Relaxed point defects in Hf6C5 (C2/m)

Each is one defect in a periodic cell, named by the atoms that it adds and removes. Nearby atoms may have rearranged, and its site needn't be the most stable one. Unless it was free, the lattice is the bulk crystal's, which may come from another functional.

One interstitial Br atom (BrC30Hf36), relaxed in r2SCAN with the lattice free:
67
Lattice="0 9.9027 0 8.5887 -4.9514 0.0063 0.9803 4.9513 -10.7739" pbc="T T T"
C 1.001 8.281 -10.767
C 3.803 9.902 -10.77
C 1.001 11.522 -10.767
Hf 7.603 3.23 -9.462
Hf 4.882 4.95 -9.525
Hf 1.892 6.673 -9.469
Hf 7.603 6.671 -9.462
Hf 4.745 8.166 -9.469
Hf 2.017 9.902 -9.493
Hf 7.751 9.902 -9.514
Hf 4.745 11.638 -9.469
Hf 1.892 13.13 -9.469
C 8.611 1.646 -8.111
C 5.743 3.303 -8.109
C 5.743 6.598 -8.109
C 2.883 8.24 -8.113
C 8.611 8.255 -8.111
C 2.883 11.563 -8.113
Hf 6.751 1.72 -6.758
Hf 3.873 3.227 -6.758
Hf 3.873 6.673 -6.758
Hf 1.021 8.166 -6.758
Hf 6.751 8.181 -6.758
Hf 1.021 11.638 -6.758
Hf 0.883 4.95 -6.701
Hf 6.603 4.95 -6.706
Hf 3.749 9.902 -6.733
C 4.765 1.62 -5.46
C 4.765 8.281 -5.46
C 1.962 9.902 -5.457
C 7.65 -0.001 -5.42
C 1.92 3.292 -5.425
C 7.651 3.28 -5.427
C 4.775 4.95 -5.431
C 1.92 6.609 -5.425
C 7.651 6.621 -5.427
Hf 5.627 3.118 -4.17
Hf 8.797 4.95 -4.214
Hf 5.627 6.783 -4.17
Hf 8.555 -1.718 -4.099
Hf 5.827 -0.001 -4.146
Hf 2.819 1.729 -4.1
Hf 8.555 1.717 -4.099
Hf 2.953 4.95 -4.148
Hf 2.819 8.172 -4.1
C 6.687 -1.636 -2.723
C 6.687 1.634 -2.723
C 0.97 1.657 -2.728
C 3.815 3.293 -2.725
Br 6.687 4.95 -2.723
C 3.815 6.608 -2.725
C 0.97 8.244 -2.728
Hf 1.966 3.221 -1.352
Hf 1.966 6.68 -1.352
Hf 7.747 -3.12 -1.277
Hf 4.819 -1.718 -1.347
Hf 1.833 -0.001 -1.305
Hf 7.547 -0.001 -1.3
Hf 4.819 1.717 -1.347
Hf 7.747 3.118 -1.277
Hf 4.577 4.95 -1.232
C 5.723 -3.282 -0.019
C 5.724 -0.001 -0.026
C 2.865 1.657 -0.028
C 5.723 3.28 -0.019
C 2.865 8.243 -0.028
C 0.01 9.902 -0.021
